Relaxed structures from a DFT study of CCH2OH adsorbed on Ru(0001)

They can include metastable forms and reference structures, such as a clean host or a free molecule. Learned potentials proposed many of the starting structures, and made any amorphous part.

A slab (C2H3ORu64), relaxed in rev-vdW-DF2 with the first 32 atoms held:
70
Lattice="10.8425 0 0 -5.4212 9.3898 0 0 0 22.5" pbc="T T F"
Ru 0 1.565 6
Ru 2.711 1.565 6
Ru 5.421 1.565 6
Ru 8.132 1.565 6
Ru -1.355 3.912 6
Ru 1.355 3.912 6
Ru 4.066 3.912 6
Ru 6.777 3.912 6
Ru -2.711 6.26 6
Ru 0 6.26 6
Ru 2.711 6.26 6
Ru 5.421 6.26 6
Ru -4.066 8.607 6
Ru -1.355 8.607 6
Ru 1.355 8.607 6
Ru 4.066 8.607 6
Ru 1.355 0.783 8.138
Ru 4.066 0.783 8.138
Ru 6.777 0.783 8.138
Ru 9.487 0.783 8.138
Ru 0 3.13 8.138
Ru 2.711 3.13 8.138
Ru 5.421 3.13 8.138
Ru 8.132 3.13 8.138
Ru -1.355 5.477 8.138
Ru 1.355 5.477 8.138
Ru 4.066 5.477 8.138
Ru 6.777 5.477 8.138
Ru -2.711 7.825 8.138
Ru 0 7.825 8.138
Ru 2.711 7.825 8.138
Ru 5.421 7.825 8.138
Ru 6.783 3.907 10.246
Ru 0.006 1.562 10.269
Ru 2.718 1.563 10.27
Ru 5.429 1.569 10.274
Ru 8.132 1.565 10.277
Ru -1.356 3.912 10.28
Ru 1.364 3.91 10.268
Ru 4.082 3.906 10.277
Ru -2.706 6.252 10.273
Ru 0.015 6.259 10.273
Ru 2.705 6.262 10.269
Ru 5.431 6.251 10.271
Ru -4.06 8.603 10.269
Ru -1.347 8.604 10.266
Ru 1.363 8.593 10.271
Ru 4.072 8.602 10.266
Ru 6.777 0.736 12.331
Ru 1.36 0.78 12.329
Ru 4.081 0.796 12.337
Ru 9.476 0.795 12.335
Ru -0.013 3.13 12.336
Ru 2.735 3.132 12.337
Ru -1.318 5.496 12.339
Ru 1.358 5.462 12.333
Ru 4.035 5.496 12.328
Ru -2.715 7.809 12.335
Ru -0.005 7.83 12.332
Ru 2.726 7.832 12.333
Ru 5.431 7.805 12.336
Ru 5.36 3.092 12.414
Ru 8.205 3.088 12.391
Ru 6.776 5.564 12.387
C 6.789 3.926 13.578
C 6.893 4.006 15.088
H -3.082 5.763 15.127
H 7.142 3.016 15.502
H 5.908 4.308 15.496
O 7.928 4.885 15.524

A slab (C2H3ORu64), relaxed in rev-vdW-DF2 with the first 32 atoms held:
70
Lattice="10.8425 0 0 -5.4212 9.3898 0 0 0 22.5" pbc="T T F"
Ru 0 1.565 6
Ru 2.711 1.565 6
Ru 5.421 1.565 6
Ru 8.132 1.565 6
Ru -1.355 3.912 6
Ru 1.355 3.912 6
Ru 4.066 3.912 6
Ru 6.777 3.912 6
Ru -2.711 6.26 6
Ru 0 6.26 6
Ru 2.711 6.26 6
Ru 5.421 6.26 6
Ru -4.066 8.607 6
Ru -1.355 8.607 6
Ru 1.355 8.607 6
Ru 4.066 8.607 6
Ru 1.355 0.783 8.138
Ru 4.066 0.783 8.138
Ru 6.777 0.783 8.138
Ru 9.487 0.783 8.138
Ru 0 3.13 8.138
Ru 2.711 3.13 8.138
Ru 5.421 3.13 8.138
Ru 8.132 3.13 8.138
Ru -1.355 5.477 8.138
Ru 1.355 5.477 8.138
Ru 4.066 5.477 8.138
Ru 6.777 5.477 8.138
Ru -2.711 7.825 8.138
Ru 0 7.825 8.138
Ru 2.711 7.825 8.138
Ru 5.421 7.825 8.138
Ru 0.001 1.563 10.269
Ru 2.723 1.556 10.27
Ru 5.424 1.556 10.271
Ru 8.149 1.565 10.266
Ru -1.349 3.905 10.266
Ru 1.362 3.907 10.265
Ru 4.071 3.91 10.266
Ru 6.784 3.912 10.268
Ru -2.7 6.263 10.284
Ru 0.002 6.262 10.272
Ru 2.717 6.256 10.267
Ru 5.429 6.259 10.262
Ru -4.05 8.607 10.288
Ru -1.349 8.603 10.258
Ru 1.355 8.608 10.274
Ru 4.079 8.603 10.271
Ru 1.316 0.812 12.329
Ru 6.818 0.805 12.328
Ru 9.494 0.77 12.33
Ru 0.014 3.139 12.329
Ru 2.721 3.11 12.335
Ru 5.417 3.119 12.334
Ru 8.132 3.139 12.329
Ru -1.349 5.419 12.33
Ru 1.342 5.491 12.336
Ru 4.072 5.476 12.328
Ru 6.775 5.457 12.326
Ru 2.698 7.826 12.333
Ru 5.412 7.825 12.331
Ru 4.074 0.89 12.401
Ru -2.791 7.778 12.442
Ru 0.094 7.774 12.394
C -1.27 8.656 13.543
O -2.919 7.585 14.818
H -2.666 6.637 14.851
C -1.698 8.4 14.956
H -2.005 9.318 15.479
H -0.946 7.867 15.559

A slab (C2H3ORu64), relaxed in rev-vdW-DF2 with the first 32 atoms held:
70
Lattice="10.8425 0 0 -5.4212 9.3898 0 0 0 22.5" pbc="T T F"
Ru 0 1.565 6
Ru 2.711 1.565 6
Ru 5.421 1.565 6
Ru 8.132 1.565 6
Ru -1.355 3.912 6
Ru 1.355 3.912 6
Ru 4.066 3.912 6
Ru 6.777 3.912 6
Ru -2.711 6.26 6
Ru 0 6.26 6
Ru 2.711 6.26 6
Ru 5.421 6.26 6
Ru -4.066 8.607 6
Ru -1.355 8.607 6
Ru 1.355 8.607 6
Ru 4.066 8.607 6
Ru 1.355 0.783 8.138
Ru 4.066 0.783 8.138
Ru 6.777 0.783 8.138
Ru 9.487 0.783 8.138
Ru 0 3.13 8.138
Ru 2.711 3.13 8.138
Ru 5.421 3.13 8.138
Ru 8.132 3.13 8.138
Ru -1.355 5.477 8.138
Ru 1.355 5.477 8.138
Ru 4.066 5.477 8.138
Ru 6.777 5.477 8.138
Ru -2.711 7.825 8.138
Ru 0 7.825 8.138
Ru 2.711 7.825 8.138
Ru 5.421 7.825 8.138
Ru 0.006 1.559 10.262
Ru 2.715 1.559 10.27
Ru 5.427 1.551 10.266
Ru 8.142 1.556 10.268
Ru -1.348 3.909 10.267
Ru 1.36 3.91 10.266
Ru 4.075 3.914 10.273
Ru 6.775 3.914 10.273
Ru -2.71 6.259 10.273
Ru 0.009 6.256 10.265
Ru 2.725 6.253 10.27
Ru 5.429 6.257 10.258
Ru -4.063 8.596 10.286
Ru -1.346 8.606 10.268
Ru 1.356 8.607 10.267
Ru 4.075 8.595 10.286
Ru 1.368 0.793 12.329
Ru 4.059 0.78 12.328
Ru 6.792 0.782 12.331
Ru 9.477 0.792 12.326
Ru 0.003 3.125 12.328
Ru 2.718 3.14 12.335
Ru 5.422 3.083 12.328
Ru 8.125 3.139 12.333
Ru -1.373 5.48 12.334
Ru 1.379 5.481 12.337
Ru -2.658 7.848 12.33
Ru 0.002 7.808 12.329
Ru 2.664 7.845 12.328
Ru 3.978 5.42 12.401
Ru 6.868 5.42 12.395
Ru 5.426 7.918 12.442
C 5.43 6.162 13.545
O 5.325 8.128 14.815
H 4.38 8.389 14.855
C 5.416 6.663 14.957
H 6.361 6.468 15.485
H 4.574 6.283 15.557

A slab (C2H3ORu64), relaxed in rev-vdW-DF2 with the first 32 atoms held:
70
Lattice="10.8425 0 0 -5.4212 9.3898 0 0 0 22.5" pbc="T T F"
Ru 0 1.565 6
Ru 2.711 1.565 6
Ru 5.421 1.565 6
Ru 8.132 1.565 6
Ru -1.355 3.912 6
Ru 1.355 3.912 6
Ru 4.066 3.912 6
Ru 6.777 3.912 6
Ru -2.711 6.26 6
Ru 0 6.26 6
Ru 2.711 6.26 6
Ru 5.421 6.26 6
Ru -4.066 8.607 6
Ru -1.355 8.607 6
Ru 1.355 8.607 6
Ru 4.066 8.607 6
Ru 1.355 0.783 8.138
Ru 4.066 0.783 8.138
Ru 6.777 0.783 8.138
Ru 9.487 0.783 8.138
Ru 0 3.13 8.138
Ru 2.711 3.13 8.138
Ru 5.421 3.13 8.138
Ru 8.132 3.13 8.138
Ru -1.355 5.477 8.138
Ru 1.355 5.477 8.138
Ru 4.066 5.477 8.138
Ru 6.777 5.477 8.138
Ru -2.711 7.825 8.138
Ru 0 7.825 8.138
Ru 2.711 7.825 8.138
Ru 5.421 7.825 8.138
Ru 4.073 8.604 10.248
Ru 0 1.557 10.273
Ru 2.727 1.566 10.27
Ru 5.417 1.568 10.269
Ru 8.145 1.555 10.275
Ru -1.35 3.907 10.27
Ru 1.363 3.907 10.267
Ru 4.073 3.901 10.275
Ru 6.783 3.906 10.267
Ru -2.705 6.257 10.268
Ru 0.006 6.257 10.269
Ru 2.721 6.261 10.275
Ru 5.421 6.259 10.278
Ru -4.066 8.607 10.277
Ru -1.347 8.604 10.265
Ru 1.37 8.603 10.274
Ru 1.396 0.805 12.33
Ru 4.067 0.766 12.332
Ru 6.744 0.801 12.329
Ru -0.004 3.111 12.337
Ru 2.705 3.131 12.331
Ru 5.437 3.135 12.333
Ru 8.142 3.108 12.338
Ru 4.067 5.434 12.341
Ru -1.352 5.474 12.329
Ru 1.363 5.487 12.334
Ru 6.77 5.489 12.335
Ru -2.728 7.828 12.334
Ru 0.021 7.827 12.335
Ru 9.489 0.861 12.414
Ru 2.633 7.78 12.393
Ru 5.5 7.783 12.389
C 4.07 8.6 13.569
C 4.06 8.454 15.065
O 4.053 7.049 15.378
H 4.956 8.948 15.487
H 3.161 8.954 15.476
H 4.033 6.952 16.346
